Relaxed surfaces of Ca2Mn3O8 (C2/m)

Miller indices refer to the conventional cell with roughly a = 11.0 Å, b = 5.9 Å, c = 4.9 Å, beta = 109.7°. A slab's termination, or an adsorbate's site, needn't be the most stable one. Unless it was free, the lattice is the bulk crystal's, which may come from another functional.

A (100) slab with H added as an adsorbate (4 Ca, 1 H, 6 Mn and 16 O atoms, net moment 19 μB), relaxed in r2SCAN+U with the first 8 atoms held:
27
Lattice="4.9478 0 0 0 5.8405 0 0 0 24.8612" pbc="T T F"
Ca 3.069 5.833 6.623
O 0.124 5.836 7.435
O 2.221 1.633 7.588
O 4.732 2.916 7.588
O 2.218 4.192 7.584
Mn 0.652 1.43 8.562
Mn 3.13 2.915 8.603
Mn 0.651 4.4 8.562
O 4.033 1.599 9.624
O 1.464 2.915 9.599
O 4.03 4.24 9.609
O 1.234 5.834 9.619
Ca 3.077 0 10.93
Ca 4.936 2.909 11.43
O 3.835 4.415 12.621
O 3.965 1.37 12.76
O 1.649 0.089 12.854
O 1.642 2.886 13.001
Mn 4.896 5.826 13.717
Mn 2.449 4.373 13.823
Mn 2.51 1.509 13.903
O 3.347 5.824 14.794
O 3.091 2.988 14.923
O 0.938 4.695 14.93
O 1.191 1.277 15.343
H 1.271 0.312 15.539
Ca 0.074 3.015 15.774

A (100) slab with H added as an adsorbate (4 Ca, 1 H, 6 Mn and 16 O atoms, net moment 19 μB), relaxed in r2SCAN+U with the first 8 atoms held:
27
Lattice="4.9478 0 0 0 5.8405 0 0 0 24.8612" pbc="T T F"
Ca 3.069 5.833 6.623
O 0.124 5.836 7.435
O 2.221 1.633 7.588
O 4.732 2.916 7.588
O 2.218 4.192 7.584
Mn 0.652 1.43 8.562
Mn 3.13 2.915 8.603
Mn 0.651 4.4 8.562
O 4.033 1.603 9.625
O 1.459 2.914 9.595
O 4.031 4.234 9.623
O 1.243 5.836 9.607
Ca 3.099 5.83 10.92
Ca 4.944 2.947 11.443
O 4.034 1.297 12.703
O 1.549 5.666 12.685
O 1.863 2.996 12.753
O 3.995 4.514 12.797
Mn 0.044 0 13.708
Mn 2.484 1.572 13.783
Mn 2.421 4.34 13.819
O 0.875 1.305 14.723
O 3.303 0.058 14.823
O 0.877 4.637 14.83
O 2.976 3.168 15.155
Ca 0.093 2.94 15.736
H 3.114 5.738 15.75

A (100) slab with H added as an adsorbate (4 Ca, 1 H, 6 Mn and 16 O atoms, net moment 19 μB), relaxed in r2SCAN+U with the first 8 atoms held:
27
Lattice="4.9478 0 0 0 5.8405 0 0 0 24.8612" pbc="T T F"
Ca 3.069 5.833 6.623
O 0.124 5.836 7.435
O 2.221 1.633 7.588
O 4.732 2.916 7.588
O 2.218 4.192 7.584
Mn 0.652 1.43 8.562
Mn 3.13 2.915 8.603
Mn 0.651 4.4 8.562
O 4.032 1.603 9.623
O 1.455 2.915 9.596
O 4.029 4.232 9.62
O 1.242 5.834 9.614
Ca 3.123 5.84 10.919
Ca 4.884 2.919 11.44
O 1.74 0.002 12.733
O 1.813 2.923 12.721
O 3.964 1.349 12.782
O 3.967 4.493 12.784
Mn 4.901 0.002 13.756
Mn 2.391 1.512 13.768
Mn 2.392 4.333 13.767
O 0.855 1.297 14.806
O 0.86 4.553 14.811
O 2.914 2.923 14.919
O 3.054 0.002 15.003
H 2.237 5.836 15.538
Ca 4.903 2.925 15.718

A (100) slab with H added as an adsorbate (4 Ca, 1 H, 6 Mn and 16 O atoms, net moment 19 μB), relaxed in r2SCAN+U with the first 8 atoms held:
27
Lattice="4.9478 0 0 0 5.8405 0 0 0 24.8612" pbc="T T F"
Ca 3.069 5.833 6.623
O 0.124 5.836 7.435
O 2.221 1.633 7.588
O 4.732 2.916 7.588
O 2.218 4.192 7.584
Mn 0.652 1.43 8.562
Mn 3.13 2.915 8.603
Mn 0.651 4.4 8.562
O 4.036 1.601 9.632
O 1.464 2.914 9.595
O 4.03 4.234 9.623
O 1.242 5.833 9.605
Ca 3.073 0.013 10.928
Ca 0.046 2.895 11.444
O 1.528 0.21 12.712
O 4.049 4.547 12.669
O 3.993 1.363 12.8
O 1.812 2.868 12.869
Mn 4.886 5.812 13.693
Mn 2.496 4.306 13.84
Mn 2.476 1.468 13.853
O 0.843 4.599 14.801
O 3.313 5.791 14.772
O 0.877 1.152 15.01
O 2.993 2.694 15.158
H 1.179 0.342 15.473
Ca 0.024 2.977 15.801

A (100) slab with H added as an adsorbate (4 Ca, 1 H, 6 Mn and 16 O atoms, net moment 19 μB), relaxed in r2SCAN+U with the first 8 atoms held:
27
Lattice="4.9478 0 0 0 5.8405 0 0 0 24.8612" pbc="T T F"
Ca 3.069 5.833 6.623
O 0.124 5.836 7.435
O 2.221 1.633 7.588
O 4.732 2.916 7.588
O 2.218 4.192 7.584
Mn 0.652 1.43 8.562
Mn 3.13 2.915 8.603
Mn 0.651 4.4 8.562
O 4.037 1.603 9.627
O 1.46 2.914 9.598
O 4.032 4.231 9.62
O 1.24 5.832 9.607
Ca 3.094 0.013 10.901
Ca 0.003 2.89 11.463
O 1.498 0.214 12.664
O 3.99 4.542 12.677
O 3.928 1.342 12.782
O 1.831 2.873 12.835
Mn 4.854 0.009 13.736
Mn 2.348 1.412 13.792
Mn 2.432 4.368 13.757
O 0.824 4.546 14.715
O 0.787 1.245 14.807
O 3.255 5.796 14.77
O 2.915 2.507 15.584
H 2.906 1.595 15.924
Ca 0.21 2.951 15.85

A (100) slab with H added as an adsorbate (4 Ca, 1 H, 6 Mn and 16 O atoms, net moment 19 μB), relaxed in r2SCAN+U with the first 8 atoms held:
27
Lattice="4.9478 0 0 0 5.8405 0 0 0 24.8612" pbc="T T F"
Ca 3.069 5.833 6.623
O 0.124 5.836 7.435
O 2.221 1.633 7.588
O 4.732 2.916 7.588
O 2.218 4.192 7.584
Mn 0.652 1.43 8.562
Mn 3.13 2.915 8.603
Mn 0.651 4.4 8.562
O 4.032 1.6 9.624
O 1.463 2.915 9.595
O 4.033 4.233 9.627
O 1.242 5.836 9.606
Ca 3.077 5.824 10.928
Ca 0.037 2.926 11.439
O 4.082 1.268 12.668
O 1.532 5.674 12.733
O 3.964 4.463 12.784
O 1.806 2.93 12.869
Mn 4.866 5.774 13.69
Mn 2.548 1.545 13.834
Mn 2.396 4.372 13.878
O 3.291 0.035 14.775
O 0.831 4.627 14.878
O 0.828 1.198 14.96
O 2.933 3.095 15.164
H 1.141 0.425 15.469
Ca 4.936 2.991 15.824

A (100) slab (4 Ca, 6 Mn and 16 O atoms, net moment 18 μB), relaxed in r2SCAN+U with the first 8 atoms held:
26
Lattice="4.9478 0 0 0 5.8405 0 0 0 24.8612" pbc="T T F"
Ca 3.069 5.833 6.623
O 0.124 5.836 7.435
O 2.221 1.633 7.588
O 4.732 2.916 7.588
O 2.218 4.192 7.584
Mn 0.652 1.43 8.562
Mn 3.13 2.915 8.603
Mn 0.651 4.4 8.562
O 4.033 1.601 9.623
O 1.457 2.914 9.593
O 4.03 4.234 9.62
O 1.242 5.834 9.614
Ca 3.105 5.84 10.918
Ca 4.934 2.92 11.446
O 4.006 1.319 12.738
O 1.85 2.926 12.748
O 4.01 4.526 12.741
O 1.635 0.006 12.769
Mn 4.91 0.005 13.758
Mn 2.44 1.49 13.8
Mn 2.441 4.36 13.801
O 3.309 0.003 14.774
O 0.871 1.287 14.775
O 0.875 4.57 14.778
O 2.967 2.924 14.928
Ca 0.022 2.929 15.738
